Relaxed structures from a DFT study of C2H4 adsorbed on TiN(111), with a full layer of O in the places of the next N

They can include metastable forms and reference structures, such as a clean host or a free molecule. Learned potentials proposed many of the starting structures, and made any amorphous part.

A slab (C2H4N36O24Ti48), relaxed in r2SCAN+rVV10 with the first 48 atoms held:
114
Lattice="10.3475 0 0 -5.1737 8.9612 0 0 0 30" pbc="T T F"
O 1.725 0 5
O 6.898 0 5
O -0.862 1.494 5
O 4.311 1.494 5
O 1.725 2.987 5
O 6.898 2.987 5
O -0.862 4.481 5
O 4.311 4.481 5
O -3.449 5.974 5
O 1.725 5.974 5
O -0.862 7.468 5
O 4.311 7.468 5
Ti 3.449 0 5.95
Ti 8.623 0 5.95
Ti 0.862 1.494 5.95
Ti 6.036 1.494 5.95
Ti -1.725 2.987 5.95
Ti 3.449 2.987 5.95
Ti 0.862 4.481 5.95
Ti 6.036 4.481 5.95
Ti -1.725 5.974 5.95
Ti 3.449 5.974 5.95
Ti -4.311 7.468 5.95
Ti 0.862 7.468 5.95
N 0 0 7.17
N 5.174 0 7.17
N 2.587 1.494 7.17
N 7.761 1.494 7.17
N 0 2.987 7.17
N 5.174 2.987 7.17
N -2.587 4.481 7.17
N 2.587 4.481 7.17
N 0 5.974 7.17
N 5.174 5.974 7.17
N -2.587 7.468 7.17
N 2.587 7.468 7.17
Ti 1.725 0 8.389
Ti 6.898 0 8.389
Ti -0.862 1.494 8.389
Ti 4.311 1.494 8.389
Ti 1.725 2.987 8.389
Ti 6.898 2.987 8.389
Ti -0.862 4.481 8.389
Ti 4.311 4.481 8.389
Ti -3.449 5.974 8.389
Ti 1.725 5.974 8.389
Ti -0.862 7.468 8.389
Ti 4.311 7.468 8.389
N 3.45 0.001 9.61
N 8.624 0.002 9.61
N 0.863 1.495 9.61
N 6.037 1.495 9.609
N -1.724 2.988 9.608
N 3.45 2.989 9.608
N 0.863 4.482 9.609
N 6.037 4.482 9.61
N -1.724 5.976 9.61
N 3.45 5.976 9.61
N -4.311 7.469 9.609
N 0.863 7.469 9.608
Ti 0.003 0.001 10.82
Ti 5.177 0.002 10.819
Ti 2.59 1.498 10.818
Ti 7.763 1.498 10.82
Ti 0 2.99 10.819
Ti 5.173 2.989 10.819
Ti -2.584 4.481 10.818
Ti 2.589 4.481 10.819
Ti 0.003 5.978 10.819
Ti 5.176 5.979 10.821
Ti -2.587 7.471 10.82
Ti 2.586 7.47 10.818
N 6.899 0.002 12.058
N -0.862 1.498 12.056
N 4.313 1.497 12.058
N 1.727 2.99 12.057
N 6.9 2.99 12.058
N -0.861 4.482 12.058
N 4.312 4.481 12.057
N -3.449 5.979 12.061
N 1.726 5.977 12.058
N -0.859 7.47 12.057
N 4.317 7.47 12.061
N -3.449 8.96 12.061
Ti 3.458 0.015 13.296
Ti 8.626 0.012 13.292
Ti 0.871 1.508 13.292
Ti 6.043 1.505 13.3
Ti -1.716 2.998 13.307
Ti 3.456 3 13.307
Ti 0.869 4.492 13.3
Ti 6.044 4.49 13.298
Ti -1.715 5.983 13.297
Ti 3.453 5.986 13.297
Ti -4.304 7.481 13.334
Ti 0.869 7.48 13.306
O -0.002 0.007 14.225
O 5.175 0.001 14.229
O 2.588 1.495 14.229
O 7.762 1.496 14.228
O 0 2.989 14.229
O 5.174 2.988 14.229
O -2.585 4.481 14.228
O 2.588 4.481 14.229
O 0.002 5.976 14.228
O 5.172 5.971 14.224
O -2.579 7.469 14.222
O 2.588 7.469 14.23
H 1.481 0.055 16.722
H 4.531 7.77 16.755
C 5.457 7.325 17.103
C -3.748 7.996 17.086
H -2.821 7.552 17.429
H 5.401 6.304 17.462

A slab (C2H4N36O24Ti48), relaxed in r2SCAN+rVV10 with the first 48 atoms held:
114
Lattice="10.3475 0 0 -5.1737 8.9612 0 0 0 30" pbc="T T F"
O 1.725 0 5
O 6.898 0 5
O -0.862 1.494 5
O 4.311 1.494 5
O 1.725 2.987 5
O 6.898 2.987 5
O -0.862 4.481 5
O 4.311 4.481 5
O -3.449 5.974 5
O 1.725 5.974 5
O -0.862 7.468 5
O 4.311 7.468 5
Ti 3.449 0 5.95
Ti 8.623 0 5.95
Ti 0.862 1.494 5.95
Ti 6.036 1.494 5.95
Ti -1.725 2.987 5.95
Ti 3.449 2.987 5.95
Ti 0.862 4.481 5.95
Ti 6.036 4.481 5.95
Ti -1.725 5.974 5.95
Ti 3.449 5.974 5.95
Ti -4.311 7.468 5.95
Ti 0.862 7.468 5.95
N 0 0 7.17
N 5.174 0 7.17
N 2.587 1.494 7.17
N 7.761 1.494 7.17
N 0 2.987 7.17
N 5.174 2.987 7.17
N -2.587 4.481 7.17
N 2.587 4.481 7.17
N 0 5.974 7.17
N 5.174 5.974 7.17
N -2.587 7.468 7.17
N 2.587 7.468 7.17
Ti 1.725 0 8.389
Ti 6.898 0 8.389
Ti -0.862 1.494 8.389
Ti 4.311 1.494 8.389
Ti 1.725 2.987 8.389
Ti 6.898 2.987 8.389
Ti -0.862 4.481 8.389
Ti 4.311 4.481 8.389
Ti -3.449 5.974 8.389
Ti 1.725 5.974 8.389
Ti -0.862 7.468 8.389
Ti 4.311 7.468 8.389
N 3.45 0.002 9.609
N 8.624 0.001 9.609
N 0.863 1.495 9.609
N 6.037 1.495 9.609
N -1.724 2.989 9.609
N 3.45 2.989 9.609
N 0.863 4.482 9.609
N 6.037 4.482 9.609
N -1.724 5.976 9.61
N 3.45 5.976 9.61
N -4.31 7.469 9.609
N 0.863 7.469 9.609
Ti 0.001 0.003 10.819
Ti 5.175 0.003 10.819
Ti 2.589 1.496 10.819
Ti 7.763 1.494 10.818
Ti 0.002 2.99 10.82
Ti 5.175 2.99 10.818
Ti -2.586 4.483 10.82
Ti 2.586 4.483 10.818
Ti 0.002 5.976 10.819
Ti 5.176 5.976 10.82
Ti -2.585 7.471 10.82
Ti 2.588 7.471 10.82
N 1.726 0.003 12.058
N 6.9 0.003 12.058
N -0.861 1.496 12.058
N 4.313 1.497 12.058
N 1.726 2.99 12.058
N 6.899 2.99 12.058
N -0.86 4.483 12.058
N 4.314 4.482 12.058
N -3.449 5.976 12.061
N 1.726 5.976 12.059
N -0.86 7.47 12.058
N 4.313 7.471 12.058
Ti 3.458 0.014 13.301
Ti 8.631 0.012 13.303
Ti 0.87 1.505 13.299
Ti 6.044 1.506 13.3
Ti -1.714 2.996 13.3
Ti 3.456 3 13.301
Ti 0.869 4.493 13.303
Ti 6.045 4.496 13.314
Ti -1.718 5.987 13.3
Ti 3.452 5.988 13.3
Ti -4.303 7.48 13.303
Ti 0.868 7.48 13.3
O 0.002 0 14.231
O 5.175 0.003 14.229
O 2.589 1.495 14.229
O 7.762 1.495 14.228
O 0.001 2.988 14.229
O 5.175 2.99 14.229
O -2.585 4.476 14.223
O 2.588 4.482 14.228
O 0 5.976 14.231
O 5.169 5.974 14.223
O -2.582 7.476 14.223
O 2.587 7.469 14.229
H -1.822 6.187 16.796
H -3.87 7.554 16.82
C -2.776 5.776 17.108
C 6.469 6.512 17.122
H 7.565 4.734 17.407
H 5.514 6.103 17.433

A slab (C2H4N36O24Ti48), relaxed in r2SCAN+rVV10 with the first 48 atoms held:
114
Lattice="10.3475 0 0 -5.1737 8.9612 0 0 0 30" pbc="T T F"
O 1.725 0 5
O 6.898 0 5
O -0.862 1.494 5
O 4.311 1.494 5
O 1.725 2.987 5
O 6.898 2.987 5
O -0.862 4.481 5
O 4.311 4.481 5
O -3.449 5.974 5
O 1.725 5.974 5
O -0.862 7.468 5
O 4.311 7.468 5
Ti 3.449 0 5.95
Ti 8.623 0 5.95
Ti 0.862 1.494 5.95
Ti 6.036 1.494 5.95
Ti -1.725 2.987 5.95
Ti 3.449 2.987 5.95
Ti 0.862 4.481 5.95
Ti 6.036 4.481 5.95
Ti -1.725 5.974 5.95
Ti 3.449 5.974 5.95
Ti -4.311 7.468 5.95
Ti 0.862 7.468 5.95
N 0 0 7.17
N 5.174 0 7.17
N 2.587 1.494 7.17
N 7.761 1.494 7.17
N 0 2.987 7.17
N 5.174 2.987 7.17
N -2.587 4.481 7.17
N 2.587 4.481 7.17
N 0 5.974 7.17
N 5.174 5.974 7.17
N -2.587 7.468 7.17
N 2.587 7.468 7.17
Ti 1.725 0 8.389
Ti 6.898 0 8.389
Ti -0.862 1.494 8.389
Ti 4.311 1.494 8.389
Ti 1.725 2.987 8.389
Ti 6.898 2.987 8.389
Ti -0.862 4.481 8.389
Ti 4.311 4.481 8.389
Ti -3.449 5.974 8.389
Ti 1.725 5.974 8.389
Ti -0.862 7.468 8.389
Ti 4.311 7.468 8.389
N 3.45 0.002 9.609
N 8.624 0.002 9.609
N 0.863 1.495 9.609
N 6.037 1.495 9.61
N -1.724 2.989 9.609
N 3.45 2.989 9.609
N 0.863 4.482 9.609
N 6.037 4.482 9.61
N -1.723 5.976 9.609
N 3.45 5.976 9.609
N -4.31 7.469 9.609
N 0.863 7.469 9.609
Ti 0.003 0.001 10.818
Ti 5.175 0.002 10.819
Ti 2.588 1.496 10.819
Ti 7.762 1.497 10.82
Ti 0.002 2.99 10.819
Ti 5.175 2.989 10.82
Ti -2.585 4.483 10.82
Ti 2.589 4.483 10.819
Ti 0.002 5.978 10.819
Ti 5.175 5.977 10.819
Ti -2.585 7.47 10.82
Ti 2.588 7.469 10.819
N 1.726 0.002 12.058
N 6.9 0.002 12.058
N -0.86 1.497 12.058
N 4.314 1.496 12.059
N 1.726 2.989 12.058
N 6.901 2.989 12.061
N -0.861 4.482 12.059
N 4.313 4.483 12.058
N -3.448 5.976 12.058
N 1.726 5.977 12.058
N -0.86 7.47 12.059
N 4.314 7.469 12.058
Ti 3.457 0.013 13.299
Ti 8.632 0.008 13.3
Ti 0.87 1.504 13.301
Ti 6.043 1.507 13.304
Ti -1.719 3 13.312
Ti 3.455 2.999 13.301
Ti 0.869 4.493 13.3
Ti 6.043 4.492 13.3
Ti -1.716 5.989 13.301
Ti 3.457 5.984 13.302
Ti -4.303 7.478 13.302
Ti 0.87 7.48 13.302
O 0.001 0.001 14.228
O 5.176 0.002 14.231
O 2.588 1.496 14.229
O 7.767 1.489 14.22
O 0.001 2.988 14.229
O 5.17 2.989 14.227
O -2.583 4.485 14.225
O 2.588 4.482 14.229
O 0.002 5.976 14.229
O 5.175 5.975 14.231
O -2.585 7.469 14.229
O 2.589 7.469 14.228
H 5.835 1.685 16.791
H 6.152 4.125 16.838
C 6.77 2.131 17.115
C 6.941 3.445 17.14
H 7.557 1.447 17.413
H 7.875 3.892 17.46

A slab (C2H4N36O24Ti48), relaxed in r2SCAN+rVV10 with the first 48 atoms held:
114
Lattice="10.3475 0 0 -5.1737 8.9612 0 0 0 30" pbc="T T F"
O 1.725 0 5
O 6.898 0 5
O -0.862 1.494 5
O 4.311 1.494 5
O 1.725 2.987 5
O 6.898 2.987 5
O -0.862 4.481 5
O 4.311 4.481 5
O -3.449 5.974 5
O 1.725 5.974 5
O -0.862 7.468 5
O 4.311 7.468 5
Ti 3.449 0 5.95
Ti 8.623 0 5.95
Ti 0.862 1.494 5.95
Ti 6.036 1.494 5.95
Ti -1.725 2.987 5.95
Ti 3.449 2.987 5.95
Ti 0.862 4.481 5.95
Ti 6.036 4.481 5.95
Ti -1.725 5.974 5.95
Ti 3.449 5.974 5.95
Ti -4.311 7.468 5.95
Ti 0.862 7.468 5.95
N 0 0 7.17
N 5.174 0 7.17
N 2.587 1.494 7.17
N 7.761 1.494 7.17
N 0 2.987 7.17
N 5.174 2.987 7.17
N -2.587 4.481 7.17
N 2.587 4.481 7.17
N 0 5.974 7.17
N 5.174 5.974 7.17
N -2.587 7.468 7.17
N 2.587 7.468 7.17
Ti 1.725 0 8.389
Ti 6.898 0 8.389
Ti -0.862 1.494 8.389
Ti 4.311 1.494 8.389
Ti 1.725 2.987 8.389
Ti 6.898 2.987 8.389
Ti -0.862 4.481 8.389
Ti 4.311 4.481 8.389
Ti -3.449 5.974 8.389
Ti 1.725 5.974 8.389
Ti -0.862 7.468 8.389
Ti 4.311 7.468 8.389
N 3.45 0.001 9.609
N 8.624 0.001 9.609
N 0.864 1.495 9.609
N 6.037 1.495 9.609
N -1.724 2.989 9.61
N 3.45 2.989 9.609
N 0.863 4.482 9.609
N 6.037 4.482 9.61
N -1.724 5.976 9.609
N 3.45 5.976 9.609
N -4.311 7.469 9.609
N 0.863 7.469 9.609
Ti 0.001 0.004 10.819
Ti 5.176 0.004 10.819
Ti 2.588 1.496 10.82
Ti 7.762 1.495 10.819
Ti 0.003 2.988 10.818
Ti 5.175 2.989 10.819
Ti -2.585 4.484 10.82
Ti 2.588 4.483 10.819
Ti 0.002 5.977 10.819
Ti 5.175 5.976 10.819
Ti -2.585 7.47 10.82
Ti 2.588 7.47 10.819
N 1.726 0.003 12.058
N 6.899 0.003 12.058
N -0.861 1.496 12.058
N 4.313 1.496 12.059
N 1.725 2.989 12.058
N 6.899 2.989 12.058
N -0.861 4.484 12.058
N 4.313 4.482 12.058
N -3.447 5.976 12.06
N 1.725 5.976 12.058
N -0.861 7.469 12.059
N 4.312 7.47 12.058
Ti 3.457 0.015 13.3
Ti 8.63 0.011 13.3
Ti 0.87 1.504 13.303
Ti 6.043 1.506 13.303
Ti -1.716 2.995 13.299
Ti 3.456 3 13.3
Ti 0.869 4.491 13.301
Ti 6.043 4.494 13.304
Ti -1.72 5.986 13.313
Ti 3.453 5.986 13.301
Ti -4.305 7.479 13.3
Ti 0.868 7.48 13.3
O 0.001 0 14.231
O 5.175 0.002 14.229
O 2.588 1.495 14.229
O 7.762 1.495 14.229
O 0.001 2.988 14.228
O 5.175 2.99 14.231
O -2.582 4.478 14.222
O 2.587 4.483 14.229
O 0 5.975 14.229
O 5.167 5.975 14.223
O -2.583 7.472 14.224
O 2.587 7.468 14.229
H 5.748 4.698 16.802
H 5.904 7.155 16.805
C 6.651 5.21 17.118
C -3.613 6.533 17.119
H 7.48 4.586 17.429
H -2.711 7.047 17.433

A slab (C2H4N36O24Ti48), relaxed in rev-vdW-DF2 with the first 48 atoms held:
114
Lattice="10.362 0 0 -5.181 8.9737 0 0 0 30.042" pbc="T T F"
O 1.727 0 5.007
O 6.908 0 5.007
O -0.863 1.496 5.007
O 4.317 1.496 5.007
O 1.727 2.991 5.007
O 6.908 2.991 5.007
O -0.863 4.487 5.007
O 4.317 4.487 5.007
O -3.454 5.982 5.007
O 1.727 5.982 5.007
O -0.863 7.479 5.007
O 4.317 7.479 5.007
Ti 3.454 0 5.958
Ti 8.635 0 5.958
Ti 0.863 1.496 5.958
Ti 6.045 1.496 5.958
Ti -1.727 2.991 5.958
Ti 3.454 2.991 5.958
Ti 0.863 4.487 5.958
Ti 6.045 4.487 5.958
Ti -1.727 5.982 5.958
Ti 3.454 5.982 5.958
Ti -4.317 7.479 5.958
Ti 0.863 7.479 5.958
N 0 0 7.18
N 5.181 0 7.18
N 2.591 1.496 7.18
N 7.772 1.496 7.18
N 0 2.991 7.18
N 5.181 2.991 7.18
N -2.591 4.487 7.18
N 2.591 4.487 7.18
N 0 5.982 7.18
N 5.181 5.982 7.18
N -2.591 7.479 7.18
N 2.591 7.479 7.18
Ti 1.727 0 8.401
Ti 6.908 0 8.401
Ti -0.863 1.496 8.401
Ti 4.317 1.496 8.401
Ti 1.727 2.991 8.401
Ti 6.908 2.991 8.401
Ti -0.863 4.487 8.401
Ti 4.317 4.487 8.401
Ti -3.454 5.982 8.401
Ti 1.727 5.982 8.401
Ti -0.863 7.479 8.401
Ti 4.317 7.479 8.401
N 3.455 0.002 9.622
N 8.636 0.002 9.622
N 0.864 1.497 9.622
N 6.045 1.497 9.622
N -1.726 2.993 9.621
N 3.455 2.993 9.622
N 0.864 4.489 9.622
N 6.045 4.489 9.622
N -1.726 5.984 9.622
N 3.455 5.984 9.622
N -4.317 7.48 9.622
N 0.864 7.48 9.621
Ti 0.002 0.002 10.835
Ti 5.183 0.003 10.835
Ti 2.593 1.499 10.834
Ti 7.773 1.499 10.834
Ti 0.001 2.995 10.835
Ti 5.182 2.993 10.834
Ti -2.588 4.489 10.834
Ti 2.591 4.489 10.834
Ti 0.002 5.986 10.835
Ti 5.183 5.986 10.835
Ti -2.59 7.481 10.835
Ti 2.591 7.481 10.834
N 1.727 0 12.074
N 6.909 0.002 12.072
N -0.863 1.499 12.071
N 4.319 1.498 12.073
N 1.729 2.994 12.072
N 6.909 2.994 12.072
N -0.863 4.489 12.073
N 4.318 4.488 12.071
N -3.454 5.987 12.074
N 1.728 5.985 12.072
N -0.861 7.48 12.072
N 4.321 7.48 12.074
Ti 3.461 0.012 13.315
Ti 8.639 0.011 13.312
Ti 0.87 1.508 13.312
Ti 6.051 1.506 13.317
Ti -1.72 3.001 13.321
Ti 3.46 3.002 13.32
Ti 0.869 4.497 13.318
Ti 6.051 4.496 13.317
Ti -1.72 5.992 13.316
Ti 3.458 5.993 13.315
Ti -4.311 7.49 13.337
Ti 0.869 7.489 13.32
O 5.178 5.979 14.249
O -0.002 0.006 14.251
O 5.182 0.001 14.256
O 2.59 1.497 14.256
O 7.772 1.497 14.255
O 0 2.993 14.255
O 5.181 2.993 14.255
O -2.59 4.488 14.255
O 2.591 4.488 14.255
O 0.001 5.984 14.255
O -2.586 7.48 14.251
O 2.592 7.479 14.256
H 4.375 7.715 16.875
H -3.83 8.938 16.901
C 5.303 7.236 17.198
C -3.901 7.893 17.212
H 5.231 6.191 17.505
H -2.973 7.414 17.531

A slab (C2H4N36O24Ti48), relaxed in vdW-DF2 with the first 48 atoms held:
114
Lattice="10.6041 0 0 -5.3021 9.1834 0 0 0 30.744" pbc="T T F"
O 1.768 0 5.124
O 7.069 0 5.124
O -0.883 1.531 5.124
O 4.418 1.531 5.124
O 1.768 3.061 5.124
O 7.069 3.061 5.124
O -0.883 4.592 5.124
O 4.418 4.592 5.124
O -3.535 6.122 5.124
O 1.768 6.122 5.124
O -0.883 7.653 5.124
O 4.418 7.653 5.124
Ti 3.534 0 6.098
Ti 8.837 0 6.098
Ti 0.883 1.531 6.098
Ti 6.186 1.531 6.098
Ti -1.768 3.061 6.098
Ti 3.534 3.061 6.098
Ti 0.883 4.592 6.098
Ti 6.186 4.592 6.098
Ti -1.768 6.122 6.098
Ti 3.534 6.122 6.098
Ti -4.418 7.653 6.098
Ti 0.883 7.653 6.098
N 0 0 7.348
N 5.302 0 7.348
N 2.651 1.531 7.348
N 7.953 1.531 7.348
N 0 3.061 7.348
N 5.302 3.061 7.348
N -2.651 4.592 7.348
N 2.651 4.592 7.348
N 0 6.122 7.348
N 5.302 6.122 7.348
N -2.651 7.653 7.348
N 2.651 7.653 7.348
Ti 1.768 0 8.597
Ti 7.069 0 8.597
Ti -0.883 1.531 8.597
Ti 4.418 1.531 8.597
Ti 1.768 3.061 8.597
Ti 7.069 3.061 8.597
Ti -0.883 4.592 8.597
Ti 4.418 4.592 8.597
Ti -3.535 6.122 8.597
Ti 1.768 6.122 8.597
Ti -0.883 7.653 8.597
Ti 4.418 7.653 8.597
N -1.766 3.062 9.831
N 3.536 3.063 9.831
N -4.418 7.654 9.832
N 0.884 7.654 9.831
N 3.535 0.002 9.853
N 8.837 0.002 9.852
N 0.885 1.532 9.852
N 6.187 1.532 9.852
N 0.884 4.593 9.852
N 6.186 4.594 9.853
N -1.766 6.124 9.853
N 3.536 6.124 9.853
Ti 2.669 1.562 11.09
Ti 7.97 1.562 11.092
Ti -0.03 3.065 11.088
Ti 5.272 3.064 11.088
Ti -2.634 4.567 11.087
Ti 2.668 4.567 11.088
Ti 0.018 6.153 11.092
Ti 5.32 6.154 11.095
Ti -2.682 7.656 11.091
Ti 2.621 7.656 11.086
Ti -5.284 9.158 11.09
Ti 0.018 9.16 11.088
N -0.89 1.546 12.348
N 1.782 3.063 12.35
N -0.868 7.655 12.349
N 4.413 1.544 12.35
N 7.083 3.063 12.35
N -0.889 4.582 12.352
N 4.412 4.581 12.352
N -3.541 6.138 12.354
N 1.762 6.136 12.35
N 4.435 7.655 12.353
N -3.541 9.172 12.355
N 1.761 9.174 12.352
Ti 3.54 0.012 13.563
Ti 8.837 0.008 13.561
Ti 0.892 1.541 13.561
Ti 6.192 1.538 13.569
Ti 0.887 4.601 13.569
Ti 6.191 4.597 13.565
Ti -1.76 6.126 13.565
Ti 3.537 6.13 13.563
Ti -1.76 3.069 13.788
Ti 3.541 3.071 13.788
Ti -4.413 7.662 13.827
Ti 0.889 7.663 13.788
O 2.66 1.546 14.569
O 7.963 1.547 14.569
O -0.013 3.062 14.57
O 5.288 3.062 14.57
O -2.643 4.58 14.569
O 2.658 4.58 14.57
O 0.01 6.139 14.569
O 5.308 6.133 14.566
O -2.656 7.654 14.566
O 2.639 7.654 14.571
O -5.299 9.18 14.566
O 0.008 9.172 14.57
H 1.393 0.098 17.223
H 4.606 7.953 17.243
C 5.553 7.534 17.562
C -3.926 8.249 17.552
H 5.537 6.5 17.887
H -2.979 7.828 17.868

A slab (N36O24Ti48), relaxed in vdW-DF2 with the first 48 atoms held:
108
Lattice="10.6041 0 0 -5.3021 9.1834 0 0 0 30.744" pbc="T T F"
O 1.768 0 5.124
O 7.069 0 5.124
O -0.883 1.531 5.124
O 4.418 1.531 5.124
O 1.768 3.061 5.124
O 7.069 3.061 5.124
O -0.883 4.592 5.124
O 4.418 4.592 5.124
O -3.535 6.122 5.124
O 1.768 6.122 5.124
O -0.883 7.653 5.124
O 4.418 7.653 5.124
Ti 3.534 0 6.098
Ti 8.837 0 6.098
Ti 0.883 1.531 6.098
Ti 6.186 1.531 6.098
Ti -1.768 3.061 6.098
Ti 3.534 3.061 6.098
Ti 0.883 4.592 6.098
Ti 6.186 4.592 6.098
Ti -1.768 6.122 6.098
Ti 3.534 6.122 6.098
Ti -4.418 7.653 6.098
Ti 0.883 7.653 6.098
N 0 0 7.348
N 5.302 0 7.348
N 2.651 1.531 7.348
N 7.953 1.531 7.348
N 0 3.061 7.348
N 5.302 3.061 7.348
N -2.651 4.592 7.348
N 2.651 4.592 7.348
N 0 6.122 7.348
N 5.302 6.122 7.348
N -2.651 7.653 7.348
N 2.651 7.653 7.348
Ti 1.768 0 8.597
Ti 7.069 0 8.597
Ti -0.883 1.531 8.597
Ti 4.418 1.531 8.597
Ti 1.768 3.061 8.597
Ti 7.069 3.061 8.597
Ti -0.883 4.592 8.597
Ti 4.418 4.592 8.597
Ti -3.535 6.122 8.597
Ti 1.768 6.122 8.597
Ti -0.883 7.653 8.597
Ti 4.418 7.653 8.597
N -1.767 3.063 9.832
N 3.535 3.063 9.832
N -4.418 7.654 9.832
N 0.884 7.654 9.832
N 3.535 0.002 9.852
N 8.837 0.002 9.852
N 0.885 1.532 9.852
N 6.187 1.532 9.852
N 0.884 4.593 9.852
N 6.186 4.593 9.852
N -1.766 6.124 9.853
N 3.536 6.123 9.852
Ti 2.668 1.56 11.092
Ti 7.97 1.56 11.092
Ti -0.029 3.064 11.088
Ti 5.273 3.064 11.088
Ti -2.634 4.569 11.089
Ti 2.668 4.568 11.089
Ti 0.017 6.152 11.092
Ti 5.319 6.152 11.091
Ti -2.68 7.656 11.088
Ti 2.622 7.656 11.088
Ti -5.285 9.16 11.088
Ti 0.017 9.16 11.089
N -0.889 1.544 12.35
N 4.413 1.544 12.351
N 1.781 3.063 12.351
N 7.083 3.063 12.351
N -0.889 4.582 12.353
N 4.413 4.582 12.353
N -3.54 6.135 12.351
N 1.762 6.136 12.351
N -0.87 7.655 12.351
N 4.432 7.655 12.35
N -3.54 9.174 12.353
N 1.762 9.174 12.353
Ti 3.539 0.009 13.571
Ti 8.84 0.009 13.568
Ti 0.89 1.538 13.568
Ti 6.192 1.538 13.569
Ti 0.887 4.601 13.569
Ti 6.189 4.6 13.57
Ti -1.761 6.13 13.571
Ti 3.54 6.129 13.568
Ti -1.761 3.071 13.788
Ti 3.54 3.071 13.788
Ti -4.412 7.662 13.788
Ti 0.89 7.663 13.787
O 2.66 1.547 14.568
O 7.963 1.547 14.568
O -0.013 3.062 14.569
O 5.288 3.062 14.569
O -2.644 4.58 14.569
O 2.659 4.58 14.569
O 0.01 6.139 14.568
O 5.311 6.139 14.568
O -2.664 7.654 14.569
O 2.639 7.654 14.57
O -5.295 9.173 14.569
O 0.008 9.172 14.569
